Relaxed structures from a DFT study of interstitial N at the perfect 60° dislocation in Si (Fd-3m)

They can include metastable forms and reference structures, such as a clean host or a free molecule. Learned potentials proposed many of the starting structures, and made any amorphous part.

The defect in the dipole's cell (NSi576, charge +1, net moment 1 μB), relaxed in r2SCAN:
577
Lattice="18.2425 -18.9558 -1.0481 21.6862 18.9558 0.6063 0 0 15.3992" pbc="T T T"
Si 23.914 -0.401 -0.221
Si 26.084 0.45 -0.245
Si 17.624 -2.753 -0.067
Si 19.851 -16.2 0.043
Si 22.128 -15.403 0.044
Si 22.258 -5.924 0.043
Si 15.472 -3.585 0.009
Si 22.099 -3.557 -0.046
Si 24.31 -2.749 -0.035
Si 15.496 -15.41 0.099
Si 22.287 -13.034 0.087
Si 24.557 -12.273 0.118
Si 17.858 -12.24 0.111
Si 17.897 -9.88 0.124
Si 24.596 -9.879 0.109
Si 20.107 -9.081 0.091
Si 20.047 -6.717 0.053
Si 26.834 -6.655 0.105
Si 15.642 -5.935 0.095
Si 29.07 -3.307 0.097
Si 15.652 -13.061 0.167
Si 13.547 -9.127 0.201
Si 26.85 -9.08 0.159
Si 13.499 -6.812 0.163
Si 29.084 -5.76 0.159
Si 11.29 -3.165 0.155
Si 31.488 -2.572 0.305
Si 10.885 -0.917 0.34
Si 11.348 -9.854 0.379
Si 9.121 -6.133 0.506
Si 38.817 -0.418 0.546
Si 32.165 -0.249 0.483
Si 6.905 -6.772 0.636
Si 9.136 -3.849 0.608
Si 34.472 0.45 0.556
Si 4.983 -2.757 0.777
Si 34.956 2.774 0.768
Si 33.042 6.801 0.932
Si 5.42 -0.418 0.991
Si 1.16 0.414 0.999
Si 7.697 0.311 1.053
Si 8.401 2.617 1.142
Si 30.818 3.931 1.071
Si 30.818 6.201 1.099
Si 28.594 9.883 1.187
Si 28.718 3.051 1.265
Si 10.846 3.29 1.341
Si 10.846 5.742 1.292
Si 13.1 6.636 1.349
Si 26.483 6.747 1.282
Si 13.087 9.063 1.296
Si 26.418 9.082 1.288
Si 15.331 9.901 1.338
Si 15.357 12.317 1.311
Si 17.687 5.917 1.419
Si 24.319 5.92 1.383
Si 19.901 6.713 1.421
Si 19.839 9.08 1.393
Si 22.055 9.875 1.374
Si 22.091 12.238 1.399
Si 17.641 13.053 1.392
Si 24.303 13.054 1.357
Si 17.785 15.427 1.431
Si 24.448 15.41 1.434
Si 15.633 2.73 1.486
Si 22.332 2.741 1.514
Si 17.845 3.551 1.5
Si 24.49 3.567 1.451
Si 20.092 16.201 1.472
Si 29.158 0.83 1.591
Si 13.975 -0.449 1.673
Si 20.555 -0.411 1.694
Si 27.211 -0.341 1.747
Si 16.117 0.393 1.652
Si 22.742 0.396 1.681
Si 18.749 -3.563 1.874
Si 25.529 -3.517 1.923
Si 14.371 -2.797 1.927
Si 20.934 -2.76 1.855
Si 16.528 -16.23 2.001
Si 18.765 -15.399 1.969
Si 18.938 -13.037 2.024
Si 21.176 -12.24 2.01
Si 21.221 -9.872 2.014
Si 23.458 -9.086 2.023
Si 16.736 -6.734 2.021
Si 23.413 -6.708 1.979
Si 18.921 -5.923 1.968
Si 25.646 -5.898 2.009
Si 27.773 -2.651 1.974
Si 14.595 -12.243 2.101
Si 14.619 -9.908 2.121
Si 27.976 -9.925 2.101
Si 16.802 -9.087 2.053
Si 30.222 -6.621 2.107
Si 12.431 -6.175 2.14
Si 12.356 -3.894 2.06
Si 32.506 -5.862 2.208
Si 32.622 -3.472 2.222
Si 10.237 -9.15 2.34
Si 34.968 -2.742 2.338
Si 10.226 -6.852 2.392
Si 31.292 0.718 2.449
Si 35.491 -0.413 2.46
Si 37.763 0.39 2.474
Si 5.863 -5.974 2.588
Si 8.116 -2.946 2.565
Si 5.932 -3.645 2.677
Si 33.993 3.645 2.726
Si 10.84 -0.886 2.784
Si 34.077 5.97 2.824
Si 2.171 -0.399 2.935
Si 31.8 2.965 2.895
Si 8.561 -0.665 2.972
Si 4.465 0.403 2.962
Si 4.961 2.738 3.017
Si 7.306 3.462 3.072
Si 7.427 5.853 3.099
Si 29.718 6.855 3.059
Si 29.696 9.15 3.091
Si 27.565 6.017 3.221
Si 9.715 6.596 3.194
Si 11.963 9.901 3.203
Si 25.331 9.891 3.217
Si 12.156 2.629 3.319
Si 27.669 3.687 3.274
Si 14.294 5.88 3.292
Si 16.525 6.707 3.322
Si 23.215 6.717 3.311
Si 16.476 9.093 3.276
Si 23.146 9.073 3.293
Si 18.716 9.879 3.311
Si 25.348 12.229 3.263
Si 18.752 12.254 3.322
Si 21 13.037 3.33
Si 19.011 2.752 3.446
Si 25.576 2.773 3.396
Si 14.405 3.498 3.373
Si 21.201 3.554 3.427
Si 21.025 5.915 3.35
Si 21.161 15.4 3.395
Si 23.413 16.219 3.382
Si 12.692 0.312 3.502
Si 17.228 -0.417 3.615
Si 23.891 -0.409 3.65
Si 19.398 0.403 3.596
Si 26.053 0.45 3.636
Si 22.094 -3.563 3.8
Si 17.629 -2.761 3.787
Si 24.307 -2.754 3.813
Si 19.814 -16.201 3.89
Si 15.486 -15.427 3.942
Si 22.101 -15.401 3.889
Si 22.275 -13.034 3.933
Si 20.102 -9.087 3.937
Si 20.043 -6.722 3.897
Si 15.638 -5.948 3.949
Si 22.255 -5.929 3.889
Si 15.481 -3.594 3.852
Si 11.212 -2.986 3.867
Si 15.643 -13.072 4.005
Si 24.549 -12.273 3.963
Si 17.85 -12.249 3.958
Si 17.891 -9.888 3.97
Si 24.592 -9.881 3.955
Si 26.848 -9.086 4.007
Si 26.833 -6.663 3.955
Si 29.085 -5.78 4.009
Si 29.072 -3.333 3.953
Si 13.547 -9.172 4.077
Si 13.509 -6.862 4.066
Si 11.342 -9.895 4.23
Si 31.506 -2.672 4.157
Si 9.131 -6.089 4.341
Si 32.172 -0.371 4.286
Si 9.129 -3.792 4.43
Si 38.739 -0.416 4.421
Si 34.456 0.406 4.393
Si 6.924 -6.774 4.487
Si 5.002 -2.747 4.639
Si 34.95 2.739 4.609
Si 33.026 6.754 4.781
Si 5.532 -0.425 4.876
Si 1.093 0.416 4.853
Si 30.827 3.781 4.893
Si 30.819 6.078 4.933
Si 7.875 0.292 4.988
Si 8.441 2.624 5.002
Si 10.854 5.745 5.145
Si 26.459 6.816 5.132
Si 13.091 9.057 5.146
Si 26.409 9.134 5.135
Si 28.614 9.866 5.05
Si 28.714 2.972 5.246
Si 10.865 3.297 5.199
Si 24.316 5.93 5.238
Si 13.105 6.634 5.198
Si 19.833 9.082 5.239
Si 15.345 9.862 5.2
Si 22.05 9.876 5.221
Si 22.087 12.24 5.247
Si 15.384 12.252 5.188
Si 24.302 13.051 5.207
Si 15.62 2.729 5.33
Si 17.836 3.548 5.345
Si 24.484 3.575 5.32
Si 17.679 5.919 5.264
Si 19.895 6.713 5.267
Si 17.651 13.034 5.26
Si 17.806 15.407 5.32
Si 24.459 15.409 5.289
Si 20.091 16.194 5.337
Si 22.325 2.75 5.37
Si 13.845 -0.496 5.494
Si 20.539 -0.414 5.54
Si 16.014 0.381 5.485
Si 22.702 0.402 5.525
Si 27.202 -0.366 5.605
Si 18.748 -3.57 5.725
Si 20.929 -2.762 5.701
Si 18.746 -15.406 5.827
Si 23.404 -6.718 5.827
Si 18.924 -5.929 5.817
Si 12.283 -3.73 5.821
Si 25.515 -3.531 5.769
Si 14.372 -2.804 5.763
Si 27.76 -2.676 5.819
Si 16.497 -16.23 5.865
Si 18.929 -13.044 5.875
Si 21.169 -12.247 5.861
Si 21.215 -9.878 5.863
Si 16.801 -9.093 5.902
Si 23.452 -9.096 5.871
Si 16.74 -6.738 5.87
Si 25.636 -5.911 5.857
Si 14.6 -12.273 5.953
Si 14.63 -9.946 5.979
Si 27.973 -9.931 5.95
Si 30.219 -6.64 5.96
Si 12.382 -6.054 5.953
Si 32.51 -5.908 6.062
Si 32.63 -3.533 6.076
Si 10.242 -9.138 6.174
Si 10.215 -6.836 6.227
Si 34.948 -2.745 6.208
Si 31.344 0.621 6.205
Si 29.056 0.847 6.241
Si 5.874 -5.953 6.428
Si 8.178 -2.944 6.436
Si 35.345 -0.393 6.395
Si 37.677 0.394 6.367
Si 5.973 -3.625 6.531
Si 34.009 3.618 6.576
Si 2.162 -0.402 6.745
Si 31.841 2.869 6.741
Si 34.081 5.946 6.67
Si 4.431 0.413 6.76
Si 4.957 2.743 6.85
Si 8.764 -0.722 6.928
Si 7.303 3.475 6.907
Si 7.423 5.86 6.941
Si 29.764 6.765 6.925
Si 29.726 9.088 6.941
Si 9.712 6.595 7.041
Si 27.646 3.835 7.113
Si 14.291 5.869 7.146
Si 27.539 6.124 7.064
Si 16.48 9.072 7.141
Si 23.142 9.081 7.142
Si 11.962 9.888 7.053
Si 25.326 9.907 7.077
Si 25.356 12.244 7.117
Si 12.159 2.596 7.178
Si 25.601 2.779 7.248
Si 14.403 3.485 7.228
Si 21.019 5.92 7.2
Si 16.525 6.691 7.181
Si 23.208 6.724 7.161
Si 18.717 9.865 7.168
Si 18.757 12.237 7.185
Si 21 13.028 7.184
Si 23.406 16.214 7.227
Si 19 2.754 7.293
Si 21.189 3.558 7.278
Si 21.161 15.39 7.251
Si 17.212 -0.414 7.435
Si 12.755 0.283 7.425
Si 19.387 0.404 7.434
Si 23.81 -0.412 7.484
Si 25.953 0.419 7.453
Si 22.083 -3.567 7.645
Si 17.619 -2.756 7.631
Si 19.836 -16.204 7.729
Si 22.117 -15.407 7.735
Si 20.039 -6.724 7.748
Si 22.249 -5.933 7.737
Si 15.468 -3.591 7.706
Si 24.287 -2.753 7.652
Si 15.462 -15.431 7.813
Si 22.279 -13.04 7.781
Si 24.55 -12.282 7.814
Si 17.847 -12.25 7.809
Si 17.891 -9.887 7.82
Si 24.588 -9.891 7.805
Si 20.101 -9.089 7.786
Si 26.819 -6.682 7.802
Si 15.636 -5.944 7.792
Si 29.049 -3.373 7.795
Si 15.639 -13.074 7.868
Si 13.538 -9.148 7.895
Si 26.841 -9.099 7.856
Si 13.492 -6.828 7.858
Si 29.067 -5.807 7.856
Si 11.292 -3.167 7.852
Si 31.473 -2.744 7.967
Si 10.89 -0.918 8.036
Si 11.335 -9.883 8.067
Si 9.124 -6.131 8.199
Si 31.863 -0.415 8.201
Si 38.799 -0.421 8.24
Si 6.911 -6.779 8.32
Si 9.138 -3.848 8.303
Si 34.243 0.436 8.361
Si 4.981 -2.748 8.473
Si 34.91 2.754 8.506
Si 33.033 6.764 8.618
Si 5.426 -0.413 8.684
Si 7.702 0.31 8.749
Si 1.148 0.409 8.691
Si 29.07 0.748 8.663
Si 8.403 2.616 8.839
Si 30.935 3.595 8.827
Si 30.875 5.946 8.809
Si 28.602 9.872 8.86
Si 28.724 3.018 8.991
Si 10.847 3.285 9.039
Si 10.845 5.735 8.99
Si 13.1 6.625 9.048
Si 26.445 6.827 9.003
Si 13.087 9.046 8.998
Si 26.4 9.14 8.996
Si 17.683 5.919 9.122
Si 24.309 5.928 9.084
Si 19.897 6.713 9.122
Si 19.836 9.079 9.095
Si 15.342 9.854 9.06
Si 22.051 9.875 9.075
Si 15.378 12.246 9.056
Si 22.089 12.237 9.099
Si 17.648 13.029 9.116
Si 24.3 13.054 9.059
Si 24.449 15.409 9.133
Si 15.631 2.73 9.186
Si 22.317 2.75 9.217
Si 17.841 3.553 9.202
Si 24.474 3.572 9.155
Si 17.794 15.404 9.183
Si 20.094 16.193 9.191
N 30.563 0.05 9.328
Si 13.977 -0.449 9.374
Si 20.527 -0.409 9.402
Si 27.176 -0.349 9.387
Si 16.118 0.394 9.357
Si 22.7 0.404 9.395
Si 18.751 -3.557 9.572
Si 25.494 -3.533 9.604
Si 14.373 -2.798 9.626
Si 20.934 -2.755 9.552
Si 27.724 -2.679 9.645
Si 16.539 -16.223 9.7
Si 18.773 -15.397 9.662
Si 18.94 -13.034 9.721
Si 21.176 -12.242 9.707
Si 21.217 -9.875 9.711
Si 23.451 -9.096 9.719
Si 16.744 -6.719 9.718
Si 23.399 -6.718 9.673
Si 18.928 -5.914 9.666
Si 25.627 -5.916 9.7
Si 14.635 -12.196 9.803
Si 14.638 -9.873 9.819
Si 27.967 -9.942 9.8
Si 16.82 -9.065 9.75
Si 30.203 -6.655 9.811
Si 12.434 -6.177 9.836
Si 12.358 -3.896 9.757
Si 12.432 -12.895 9.921
Si 32.492 -5.896 9.923
Si 32.559 -3.511 9.934
Si 10.242 -9.151 10.028
Si 10.228 -6.852 10.084
Si 34.923 -2.733 10.063
Si 35.47 -0.396 10.151
Si 37.757 0.393 10.163
Si 5.863 -5.967 10.269
Si 8.119 -2.947 10.262
Si 5.934 -3.64 10.367
Si 10.842 -0.888 10.482
Si 34.08 3.763 10.462
Si 2.184 -0.402 10.619
Si 8.563 -0.665 10.67
Si 4.472 0.401 10.654
Si 4.958 2.737 10.71
Si 29.742 6.826 10.693
Si 29.707 9.129 10.746
Si 31.963 2.976 10.85
Si 7.303 3.458 10.767
Si 7.421 5.846 10.796
Si 27.656 3.753 10.913
Si 27.563 6.065 10.891
Si 9.711 6.585 10.892
Si 11.957 9.878 10.902
Si 25.323 9.91 10.935
Si 12.155 2.627 11.02
Si 14.292 5.877 10.996
Si 16.525 6.697 11.036
Si 23.209 6.72 11.012
Si 16.48 9.079 11.001
Si 23.144 9.076 10.994
Si 18.719 9.867 11.021
Si 18.761 12.238 11.037
Si 25.347 12.242 10.971
Si 21.005 13.03 11.036
Si 30.735 -0.345 11.05
Si 19.005 2.754 11.149
Si 25.587 2.78 11.083
Si 14.404 3.496 11.076
Si 21.193 3.557 11.131
Si 21.02 5.917 11.054
Si 21.174 15.392 11.102
Si 23.423 16.215 11.085
Si 12.692 0.311 11.203
Si 17.23 -0.413 11.325
Si 23.902 -0.398 11.329
Si 19.398 0.406 11.312
Si 26.069 0.453 11.308
Si 22.099 -3.553 11.499
Si 17.636 -2.755 11.49
Si 24.311 -2.746 11.509
Si 19.827 -16.201 11.582
Si 22.107 -15.405 11.586
Si 22.271 -13.04 11.632
Si 20.121 -9.066 11.638
Si 20.053 -6.705 11.597
Si 26.783 -6.719 11.649
Si 15.647 -5.935 11.649
Si 22.263 -5.919 11.589
Si 15.486 -3.585 11.554
Si 28.931 -3.475 11.618
Si 11.213 -2.988 11.565
Si 15.615 -15.319 11.658
Si 15.699 -12.989 11.712
Si 24.54 -12.287 11.662
Si 17.896 -12.203 11.661
Si 17.914 -9.853 11.671
Si 24.574 -9.902 11.654
Si 26.823 -9.122 11.705
Si 29.011 -5.868 11.701
Si 31.195 -2.644 11.681
Si 13.562 -9.146 11.778
Si 13.517 -6.842 11.767
Si 11.354 -9.851 11.933
Si 9.134 -6.092 12.037
Si 32.407 0.908 11.957
Si 9.13 -3.794 12.128
Si 38.781 -0.421 12.086
Si 34.687 0.637 12.092
Si 6.922 -6.765 12.162
Si 5.009 -2.751 12.338
Si 35.115 2.921 12.333
Si 1.119 0.416 12.534
Si 33.045 6.809 12.486
Si 5.533 -0.426 12.574
Si 30.834 3.982 12.61
Si 30.811 6.24 12.64
Si 7.875 0.29 12.688
Si 8.438 2.623 12.701
Si 28.796 2.952 12.738
Si 28.611 9.879 12.704
Si 29.339 0.66 12.777
Si 10.852 5.744 12.847
Si 26.469 6.803 12.829
Si 26.415 9.126 12.837
Si 10.862 3.297 12.9
Si 24.321 5.928 12.93
Si 13.103 6.634 12.902
Si 13.087 9.057 12.852
Si 19.838 9.076 12.946
Si 15.336 9.873 12.916
Si 22.054 9.873 12.926
Si 15.37 12.274 12.908
Si 24.307 13.054 12.917
Si 15.619 2.73 13.034
Si 24.482 3.572 13.003
Si 17.681 5.914 12.973
Si 19.896 6.709 12.974
Si 22.094 12.236 12.951
Si 17.645 13.035 12.959
Si 17.799 15.407 13.011
Si 24.467 15.411 12.994
Si 20.092 16.193 13.031
Si 22.327 2.748 13.065
Si 17.837 3.545 13.053
Si 13.844 -0.493 13.197
Si 20.571 -0.408 13.247
Si 16.013 0.383 13.191
Si 22.746 0.404 13.23
Si 27.284 -0.323 13.263
Si 18.758 -3.561 13.428
Si 20.943 -2.757 13.406
Si 18.791 -15.394 13.532
Si 23.407 -6.71 13.531
Si 18.934 -5.919 13.52
Si 12.284 -3.723 13.522
Si 25.516 -3.522 13.474
Si 14.374 -2.8 13.465
Si 27.752 -2.66 13.514
Si 16.56 -16.212 13.567
Si 18.948 -13.03 13.579
Si 21.183 -12.238 13.565
Si 21.222 -9.869 13.566
Si 16.814 -9.076 13.605
Si 23.457 -9.09 13.574
Si 16.749 -6.723 13.572
Si 25.638 -5.906 13.558
Si 14.615 -12.24 13.659
Si 14.64 -9.918 13.683
Si 27.971 -9.925 13.651
Si 30.205 -6.617 13.654
Si 12.384 -6.045 13.656
Si 32.465 -5.766 13.721
Si 32.518 -3.312 13.691
Si 10.24 -9.125 13.881
Si 10.217 -6.826 13.931
Si 34.923 -2.683 13.852
Si 35.495 -0.363 14.02
Si 37.78 0.406 14.033
Si 5.881 -5.965 14.125
Si 8.179 -2.949 14.136
Si 31.318 0.903 14.052
Si 5.976 -3.634 14.231
Si 34.006 3.677 14.28
Si 2.163 -0.398 14.444
Si 34.091 5.996 14.38
Si 4.434 0.411 14.462
Si 31.771 3.124 14.511
Si 8.758 -0.723 14.631
Si 4.957 2.742 14.552
Si 7.304 3.475 14.608
Si 7.422 5.861 14.642
Si 29.715 6.894 14.597
Si 29.693 9.184 14.629
Si 27.692 3.691 14.699
Si 27.573 6.02 14.718
Si 9.712 6.6 14.743
Si 14.29 5.871 14.848
Si 16.478 9.077 14.843
Si 23.151 9.076 14.843
Si 11.961 9.904 14.755
Si 25.34 9.891 14.783
Si 25.364 12.233 14.822
Si 12.157 2.597 14.88
Si 25.601 2.776 14.927
Si 14.401 3.487 14.93
Si 21.028 5.915 14.902
Si 16.523 6.694 14.884
Si 23.218 6.719 14.86
Si 18.717 9.867 14.867
Si 18.758 12.239 14.879
Si 21.002 13.029 14.882
Si 21.167 15.391 14.943
Si 23.41 16.218 14.925
Si 19.009 2.751 14.995
Si 21.199 3.553 14.979
Si 17.223 -0.412 15.135
Si 12.75 0.284 15.126
Si 19.402 0.402 15.134
